Relaxed structures: P42/nmc ZrO2(001) on Fm-3m GeTe(100)

5 cells of ZrO2(001) on 4 of GeTe(100), with [2-10] along [011]; the film is strained by +4.6% and +4.6% in the plane and −1.5% along its normal. The learned potential PET-MAD placed the film on the substrate, for up to three pairs of terminations. DFT then relaxed up to 6 Å on each side of the interface, with the rest of the substrate held and the rest of the film rigid, and the same atoms of each slab alone.

The strained slab of P42/nmc ZrO2(001) alone (70 O and 35 Zr atoms), relaxed in r2SCAN+rVV10:
105
Lattice="8.4071 0 0 0 8.4071 0 0 0 30.72" pbc="T T F"
O 8.148 1.531 6.55
O 4.785 8.257 6.55
O 3.104 3.212 6.55
O 6.466 4.893 6.55
O 1.422 6.575 6.55
Zr 6.542 0.727 7.354
Zr 1.498 2.408 7.354
Zr 4.86 4.089 7.355
Zr 8.223 5.771 7.354
Zr 3.179 7.452 7.354
O 2.081 0.596 8.129
O 5.444 2.277 8.13
O 0.4 3.959 8.129
O 3.762 5.641 8.129
O 7.124 7.322 8.13
O 7.42 1.153 9.273
O 2.375 2.834 9.274
O 5.737 4.515 9.274
O 0.693 6.197 9.274
O 4.056 7.878 9.274
Zr 2.959 1.059 10.085
Zr 6.322 2.74 10.085
Zr 1.278 4.422 10.085
Zr 4.641 6.104 10.085
Zr 8.003 7.785 10.085
O 4.786 1.669 10.939
O 8.149 3.352 10.939
O 3.105 5.033 10.939
O 6.468 6.714 10.939
O 1.423 8.395 10.94
O 7.491 0.435 11.89
O 2.447 2.116 11.89
O 5.81 3.796 11.89
O 0.766 5.478 11.89
O 4.129 7.16 11.89
Zr 0.922 0.961 12.799
Zr 4.285 2.642 12.799
Zr 7.647 4.324 12.799
Zr 2.603 6.005 12.799
Zr 5.966 7.687 12.799
O 5.13 0.962 13.784
O 0.086 2.643 13.784
O 3.449 4.324 13.784
O 6.811 6.006 13.784
O 1.767 7.687 13.784
O 7.652 0.12 14.374
O 2.608 1.802 14.374
O 5.971 3.483 14.374
O 0.927 5.164 14.374
O 4.29 6.846 14.374
Zr 3.444 0.119 15.36
Zr 6.806 1.801 15.36
Zr 1.762 3.482 15.36
Zr 5.125 5.164 15.36
Zr 0.081 6.845 15.36
O 5.127 0.957 16.346
O 0.083 2.639 16.346
O 3.446 4.32 16.346
O 6.809 6.002 16.346
O 1.764 7.683 16.346
O 7.649 0.117 16.934
O 2.604 1.799 16.934
O 5.967 3.48 16.934
O 0.923 5.162 16.934
O 4.286 6.843 16.934
Zr 0.922 0.961 17.921
Zr 4.285 2.642 17.921
Zr 7.647 4.324 17.921
Zr 2.603 6.005 17.921
Zr 5.966 7.687 17.921
O 4.816 0.803 18.824
O 8.179 2.485 18.824
O 3.135 4.166 18.824
O 6.498 5.847 18.824
O 1.454 7.529 18.824
O 1.898 1.432 19.786
O 5.261 3.113 19.786
O 0.217 4.795 19.786
O 3.58 6.476 19.786
O 6.942 8.158 19.786
Zr 5.848 1.338 20.645
Zr 0.803 3.019 20.645
Zr 4.166 4.701 20.645
Zr 7.529 6.382 20.645
Zr 2.485 8.064 20.645
O 4.322 0.26 21.448
O 7.685 1.941 21.448
O 2.64 3.622 21.448
O 6.003 5.304 21.448
O 0.959 6.985 21.448
O 2.062 0.556 22.599
O 5.425 2.237 22.599
O 0.38 3.919 22.599
O 3.743 5.6 22.599
O 7.106 7.282 22.599
Zr 3.876 1.129 23.368
Zr 7.239 2.81 23.368
Zr 2.194 4.492 23.368
Zr 5.557 6.173 23.368
Zr 0.513 7.854 23.368
O 8.042 1.208 24.181
O 2.998 2.889 24.181
O 6.361 4.57 24.181
O 1.316 6.252 24.181
O 4.679 7.933 24.181
